Relaxed surfaces of Sn5Te6 (C2/m)

Miller indices refer to the conventional cell with roughly a = 7.6 Å, b = 13.2 Å, c = 7.6 Å, beta = 109.5°. A slab's termination, or an adsorbate's site, needn't be the most stable one. Unless it was free, the lattice is the bulk crystal's, which may come from another functional.

A (131) slab (20 Sn and 24 Te atoms), relaxed in r2SCAN+rVV10:
44
Lattice="9.7736 0 0 3.9858 11.7271 0 0 0 23.7033" pbc="T T F"
Te 5.374 1.494 6.809
Te 9.389 3.412 7.144
Te 3.487 5.328 7.119
Te 7.329 7.391 7.119
Te 11.172 9.376 7.125
Te 5.345 11.264 7.081
Sn 8.206 0.606 7.387
Sn 2.464 2.47 7.399
Sn 6.337 4.371 7.395
Sn 4.49 8.294 7.368
Sn 8.394 10.388 7.439
Sn 3.447 5.367 10.091
Sn 7.4 7.311 10.089
Sn 11.229 9.287 10.052
Sn 5.323 11.282 10.128
Sn 9.372 3.435 10.22
Te 8.201 0.539 10.297
Te 2.523 2.427 10.294
Te 6.367 4.343 10.291
Te 10.314 6.361 10.28
Te 4.415 8.324 10.293
Te 8.34 10.326 10.329
Te 5.423 1.483 13.41
Te 9.298 3.446 13.424
Te 3.471 5.464 13.412
Te 7.315 7.38 13.409
Te 11.41 9.267 13.406
Te 5.484 11.208 13.374
Sn 10.24 6.371 13.483
Sn 2.438 2.496 13.615
Sn 6.391 4.439 13.612
Sn 8.501 10.251 13.575
Sn 8.383 0.519 13.651
Sn 5.348 1.512 16.335
Sn 3.501 5.435 16.309
Sn 7.374 7.336 16.305
Sn 11.406 9.2 16.316
Sn 5.43 11.146 16.265
Te 8.439 0.431 16.578
Te 2.509 2.416 16.585
Te 6.351 4.479 16.584
Te 10.223 6.395 16.559
Te 8.479 10.27 16.623
Te 4.464 8.312 16.894

A (10-1) slab (20 Sn and 24 Te atoms), relaxed in r2SCAN+rVV10:
44
Lattice="8.7176 0 0 0 13.0976 0 0 0 23.5771" pbc="T T F"
Te 2.133 0 6.698
Te 6.529 0 6.982
Te 2.144 4.344 7.06
Te 6.52 4.315 7.063
Te 2.144 8.753 7.06
Te 6.52 8.782 7.063
Sn 0.045 2.074 7.315
Sn 4.295 2.209 7.306
Sn 4.295 10.888 7.306
Sn 0.045 11.024 7.315
Sn 4.418 6.549 7.355
Sn 6.537 4.219 10.04
Sn 2.118 4.428 10.024
Sn 2.118 8.67 10.024
Sn 6.537 8.879 10.04
Sn 6.468 0 10.215
Te 0.042 2.091 10.213
Te 4.264 2.134 10.223
Te 0.042 11.007 10.213
Te 4.264 10.964 10.223
Te 4.348 6.549 10.254
Te 8.682 6.549 10.266
Te 2.121 0 13.323
Te 6.504 0 13.311
Te 2.205 4.415 13.354
Te 6.427 4.458 13.364
Sn 0.001 6.549 13.362
Te 6.427 8.64 13.364
Te 2.205 8.682 13.354
Sn 8.65 2.33 13.537
Sn 8.65 10.768 13.537
Sn 4.351 2.121 13.553
Sn 4.351 10.977 13.553
Sn 2.051 0 16.222
Sn 2.174 4.34 16.271
Sn 6.424 4.475 16.262
Sn 6.424 8.623 16.262
Sn 2.174 8.758 16.271
Te 4.325 2.205 16.517
Te 8.666 2.233 16.515
Te 4.325 10.893 16.517
Te 8.666 10.864 16.515
Te 8.657 6.549 16.595
Te 4.336 6.549 16.879

A (110) slab (10 Sn and 12 Te atoms), relaxed in r2SCAN+rVV10:
22
Lattice="7.5581 0 0 -1.2803 7.491 0 0 0 25.7675" pbc="T T F"
Te 1.878 2.847 7.23
Sn 7.032 1.194 7.777
Te 2.924 6.895 8.168
Sn 0.754 5.034 8.798
Te 5.553 3.418 9.132
Sn 3.092 1.745 9.697
Te 0.512 0.113 10.318
Sn 4.221 5.923 10.708
Te 1.801 4.12 11.368
Sn 6.742 2.422 11.771
Te 4.348 0.654 12.389
Te 5.697 4.898 13.378
Sn 3.304 3.13 13.997
Te 0.686 1.431 14.4
Sn 4.543 7.119 15.06
Te 1.975 5.438 15.45
Sn -0.605 3.807 16.071
Te 4.492 2.133 16.635
Sn 1.733 0.517 16.97
Te 5.841 6.148 17.6
Sn 3.013 4.358 17.99
Te 0.609 2.704 18.538

A (11-1) slab (10 Sn and 12 Te atoms), relaxed in r2SCAN+rVV10 with the first 7 atoms held:
22
Lattice="7.5581 0 0 2.4871 8.3552 0 0 0 24.5594" pbc="T T F"
Sn 8.101 4.434 10.839
Sn 7.03 0.205 10.924
Te 1.917 1.802 11.821
Te 3.136 5.885 11.814
Sn 5.638 7.466 12.739
Te 5.652 0.69 13.663
Te 6.871 4.774 13.656
Sn 6.771 2.531 7.453
Te 1.647 4.056 8.077
Te 2.865 8.276 8.103
Sn 2.85 1.443 9.039
Sn 4.365 5.556 9.198
Te 6.851 7.075 9.97
Te 5.567 2.898 10.086
Sn 9.277 6.373 14.838
Sn 8.183 2.226 14.869
Te 4.255 7.92 15.614
Te 2.915 3.75 15.938
Sn 4.434 1.095 16.258
Sn 5.673 5.167 16.315
Te 6.699 2.579 17.377
Te 7.913 6.886 17.382

A (31-2) slab (25 Sn and 30 Te atoms), relaxed in r2SCAN+rVV10:
55
Lattice="9.7736 0 0 2.9237 15.4595 0 0 0 25.5981" pbc="T T F"
Te 12.213 13.61 7.173
Te 2.306 7.323 7.495
Sn 2.511 10.656 7.52
Te 2.393 1.273 7.85
Sn 2.634 4.446 8.072
Te 5.501 4.473 8.326
Te 5.357 10.612 8.25
Sn 5.16 13.731 8.304
Sn 5.074 7.466 8.541
Sn 5.223 1.406 8.978
Te 8.357 13.804 8.977
Te 8.308 7.658 9.399
Te 8.318 1.428 9.831
Sn 8.367 4.668 9.798
Sn 11.19 13.893 9.89
Te 11.196 10.76 10.256
Sn 11.117 7.704 10.423
Sn 1.437 1.511 10.662
Te 1.594 4.624 10.79
Sn 4.396 10.737 11.101
Te 4.394 13.907 11.09
Te 4.383 7.691 11.372
Te 4.39 1.649 11.781
Sn 7.475 14.04 11.803
Sn 7.382 7.894 12.172
Te 7.336 10.922 12.206
Te 7.231 4.797 12.512
Sn 7.314 1.707 12.799
Te 10.321 14.077 13.087
Te 10.216 7.952 13.392
Sn 10.17 10.98 13.426
Te 0.465 1.765 13.817
Sn 10.077 4.834 13.795
Te 3.395 11.183 14.226
Te 3.384 4.967 14.508
Sn 3.383 8.136 14.497
Te 6.184 14.25 14.808
Sn 3.418 1.903 14.936
Sn 6.435 11.17 15.175
Te 6.356 8.113 15.342
Sn 6.362 4.98 15.708
Te 6.31 1.987 15.767
Sn 9.185 14.206 15.801
Te 9.244 11.216 16.199
Sn 9.405 2.008 16.62
Te 9.195 5.07 16.621
Sn 2.704 11.408 17.058
Sn 2.618 5.143 17.294
Te 2.422 8.262 17.348
Te 12.051 14.401 17.272
Sn 5.144 14.427 17.526
Te 2.461 2.142 17.748
Sn 5.267 8.218 18.078
Te 5.473 11.55 18.103
Te 5.339 5.263 18.425

A (15-1) slab (25 Sn and 30 Te atoms), relaxed in r2SCAN+rVV10:
55
Lattice="8.7176 0 0 -2.0641 16.81 0 0 0 26.926" pbc="T T F"
Sn 4.336 12.328 7.259
Te 1.877 5.742 7.496
Sn 6.644 15.859 8.084
Te 4.389 9.52 8.219
Te 0.031 9.423 8.32
Sn 2.104 2.918 8.612
Te 6.577 13.059 9.017
Te 2.259 13.146 9.138
Sn 4.102 6.45 9.232
Sn 0.14 6.778 9.625
Te 4.461 16.644 9.816
Te 0.05 16.639 9.87
Sn 2.188 10.371 10.133
Sn 6.567 10.137 10.166
Te -0.061 3.607 10.488
Te 4.295 3.627 10.474
Sn 4.427 13.849 11.034
Te 2.334 7.397 11.465
Te 6.443 7.458 11.523
Sn 0 0.796 11.667
Sn 4.286 0.873 12.001
Te 0.068 11.136 12.305
Te 4.454 11.081 12.387
Sn 2.181 4.479 12.571
Sn 6.583 4.619 12.732
Te 2.285 14.763 13.119
Te 6.714 14.824 13.071
Sn 0.046 8.255 13.463
Te 6.524 1.747 13.807
Te 2.096 1.685 13.855
Sn 2.227 11.891 14.194
Sn 6.629 12.03 14.355
Te 4.356 5.428 14.539
Te 0.025 5.373 14.621
Sn 4.524 15.637 14.925
Sn 0.093 15.714 15.259
Te 2.367 9.052 15.403
Te 6.475 9.113 15.461
Sn 4.382 2.66 15.892
Te 0.153 12.902 16.438
Te 4.514 12.883 16.452
Sn 6.622 6.138 16.793
Sn 2.243 6.372 16.76
Te -2.022 16.681 17.056
Te 2.285 16.676 17.11
Sn -0.047 9.731 17.301
Sn 4.707 10.06 17.694
Te 6.551 3.364 17.788
Te 2.233 3.45 17.909
Sn 6.706 13.591 18.314
Te 0.061 7.086 18.606
Te 4.421 6.989 18.707
Sn 2.166 0.65 18.842
Te 6.933 10.768 19.43
Sn 4.474 4.182 19.667

A (021) slab (30 Sn and 36 Te atoms), relaxed in r2SCAN+rVV10:
66
Lattice="9.7736 0 0 -1.8665 14.9771 0 0 0 28.7713" pbc="T T F"
Sn 5.569 13.496 7.311
Te 2.765 14.271 7.505
Te 3.406 6.923 7.557
Sn 1.486 0.182 8.111
Sn 0.618 7.815 8.135
Te 7.235 8.7 8.206
Te 8.406 1.072 8.313
Sn 5.307 1.837 8.879
Te 2.442 2.799 9.034
Sn 4.44 9.264 8.988
Te 1.653 10.394 9.049
Te 6.353 4.773 9.873
Te 5.6 12.128 9.943
Sn 3.513 5.565 10.181
Sn 2.702 13.028 10.337
Te 0.429 6.486 10.707
Te -0.306 13.869 10.717
Sn 7.375 7.451 10.793
Sn 6.512 14.815 11.099
Te 5.432 0.684 11.606
Te 4.418 8.14 11.661
Sn 2.467 1.681 11.857
Sn 1.533 9.2 11.97
Te 9.328 2.551 12.287
Te 8.359 10.041 12.311
Sn 6.366 3.546 12.606
Sn 5.388 10.904 12.95
Te 3.469 4.3 13.161
Te 2.526 11.799 13.204
Sn -0.479 12.61 13.743
Sn 0.434 5.162 13.759
Te 7.335 6.054 13.994
Te 6.425 13.543 13.992
Te 2.48 0.34 14.779
Te 1.57 7.829 14.777
Sn 9.384 1.273 15.028
Sn 8.47 8.721 15.012
Te 6.379 2.085 15.567
Te 5.436 9.583 15.61
Sn 3.516 2.979 15.822
Sn 2.539 10.337 16.166
Te 0.546 3.843 16.46
Te -0.423 11.332 16.484
Sn 7.372 4.683 16.801
Sn 6.438 12.202 16.915
Te 4.487 5.743 17.11
Te 3.473 13.199 17.165
Sn 0.527 14.045 17.672
Sn 1.53 6.433 17.978
Te 9.211 0.015 18.054
Te 8.476 7.398 18.064
Sn 6.203 0.855 18.434
Sn 5.392 8.319 18.591
Te 3.305 1.755 18.828
Te 2.552 9.11 18.898
Te 7.252 3.49 19.722
Te 6.462 11.085 19.737
Sn 4.465 4.62 19.784
Sn 3.598 12.046 19.893
Te 0.499 12.811 20.458
Te 1.67 5.184 20.565
Sn 8.287 6.069 20.636
Sn 7.419 13.702 20.661
Te 5.499 6.96 21.214
Te 4.274 14.589 21.266
Sn 3.335 0.388 21.46

A (22-3) slab (50 Sn and 60 Te atoms), relaxed in r2SCAN+rVV10:
110
Lattice="15.1161 0 0 1.1837 20.8542 0 0 0 25.4952" pbc="T T F"
Te 9.38 19.588 7.343
Te 1.621 19.827 7.307
Te 12.304 13.74 7.353
Sn 14.359 1.622 7.456
Te 4.378 14.138 7.52
Sn 10.534 16.907 7.625
Sn 3.155 16.741 7.694
Te 14.128 8.927 7.812
Te 6.851 8.461 8.03
Sn 5.77 11.272 8.005
Te 1.767 2.89 8.349
Te 9.509 2.776 8.405
Sn 13.503 11.55 8.5
Te 13.093 17.9 8.645
Sn 10.516 0.014 8.692
Sn 2.938 0.077 8.713
Te 5.516 18.118 8.743
Te 8.163 12.551 9.138
Sn 6.511 15.207 9.085
Sn 14.174 15.182 9.143
Te 3.076 6.822 9.435
Sn 1.714 9.611 9.394
Sn 9.212 9.554 9.411
Te 0.836 12.619 9.397
Te 10.616 6.806 9.499
Te 5.703 1.248 9.624
Sn 11.809 3.941 9.848
Sn 4.434 3.944 9.897
Sn 15.785 19.224 10.032
Sn 8.233 19.293 10.028
Te 13.238 1.23 10.125
Te 1.828 16.436 10.3
Te 9.409 16.411 10.298
Sn 13.074 8.165 10.542
Sn 5.519 8.114 10.586
Te 4.354 10.938 10.588
Te 11.913 10.993 10.783
Sn 8.084 2.454 10.944
Te 14.528 5.356 11.028
Sn 0.659 2.611 11.078
Te 6.917 5.268 11.075
Te 3.011 20.541 11.405
Te 10.651 20.507 11.408
Sn 11.802 17.67 11.611
Sn 4.281 17.734 11.692
Sn 6.989 12.129 11.831
Te 5.482 14.898 11.83
Te 13.017 14.852 11.803
Te 0.584 9.284 12.069
Te 8.161 9.298 12.131
Sn 14.506 12.15 12.077
Sn 2.03 6.442 12.2
Sn 9.628 6.423 12.295
Te 3.235 3.641 12.54
Te 10.756 3.593 12.54
Te 14.295 19.039 12.955
Te 6.774 19.086 12.955
Sn 7.902 16.256 13.2
Sn 15.5 16.238 13.295
Sn 3.024 10.53 13.419
Te 1.829 13.396 13.426
Te 9.369 13.381 13.364
Te 4.512 7.828 13.692
Te 12.048 7.782 13.665
Sn 10.541 10.551 13.664
Sn 13.248 4.946 13.804
Sn 5.728 5.01 13.884
Te 14.519 2.138 14.09
Te 6.879 2.173 14.087
Te 10.613 17.412 14.42
Sn 1.755 20.069 14.417
Te 3.001 17.323 14.468
Sn 9.446 20.225 14.552
Te 5.617 11.687 14.712
Te 13.175 11.742 14.907
Sn 12.011 14.566 14.909
Sn 4.456 14.515 14.953
Te 0.586 6.244 15.195
Te 8.121 6.269 15.197
Te 3.108 0.596 15.371
Sn 9.297 3.387 15.468
Sn 1.745 3.456 15.463
Sn 5.72 18.739 15.648
Sn 13.096 18.736 15.598
Te 10.643 0.578 15.872
Te 6.914 15.874 15.996
Te 1.578 10.061 16.098
Sn 8.318 13.126 16.084
Sn 15.816 13.069 16.102
Te 14.454 15.857 16.06
Sn 3.356 7.498 16.352
Sn 11.019 7.473 16.41
Te 9.367 10.129 16.357
Sn 13.408 1.748 16.782
Sn 5.83 1.812 16.803
Te 12.013 4.561 16.752
Te 4.437 4.78 16.851
Sn 4.027 11.13 16.996
Te 15.762 19.79 17.146
Te 8.021 19.904 17.091
Sn 11.76 11.408 17.491
Te 10.679 14.219 17.465
Te 3.402 13.752 17.683
Sn 14.374 5.939 17.801
Sn 6.996 5.772 17.871
Sn 1.987 0.203 18.039
Te 13.152 8.542 17.976
Te 5.226 8.94 18.143
Te 0.792 2.852 18.188
Te 8.15 3.092 18.152

A (221) slab (20 Sn and 24 Te atoms), relaxed in r2SCAN+rVV10:
44
Lattice="7.5581 0 0 1.2299 18.037 0 0 0 24.3286" pbc="T T F"
Te 3.429 17.277 7.163
Te 3.397 3.153 7.611
Sn 3.212 10.028 7.623
Sn 4.451 14.608 7.877
Te 4.445 7.384 8.078
Te 5.656 11.426 8.395
Sn 4.453 0.486 8.57
Te 7.136 1.937 8.9
Te 6.921 15.714 8.926
Sn 5.61 4.488 8.951
Sn 6.771 8.807 9.367
Te 0.723 6.058 9.702
Sn 2.027 17.328 9.774
Sn 1.941 3.31 10.127
Te 1.932 10.192 10.252
Te 3.114 14.445 10.511
Sn 3.186 7.349 10.813
Sn 4.415 11.747 11.069
Te 3.12 0.59 11.159
Te 4.455 4.609 11.6
Sn 5.64 15.848 11.711
Te 5.638 8.92 12.066
Te 6.941 13.098 12.262
Sn 6.939 6.17 12.618
Te 8.124 17.41 12.729
Te 0.671 3.391 13.169
Sn 8.164 10.272 13.259
Sn 1.835 14.669 13.516
Te 1.907 7.574 13.818
Te 3.088 11.826 14.076
Sn 1.849 0.671 14.201
Sn 2.994 4.691 14.554
Te 4.297 15.961 14.626
Sn 5.808 13.212 14.962
Te 4.213 2.045 15.429
Te 5.657 6.304 15.402
Sn 6.969 17.531 15.378
Sn 6.896 3.496 15.758
Te 6.922 10.592 15.933
Te 8.133 14.634 16.251
Sn 0.569 7.411 16.452
Te 0.394 0.828 16.718
Sn 1.808 11.99 16.706
Te 1.591 4.742 17.165
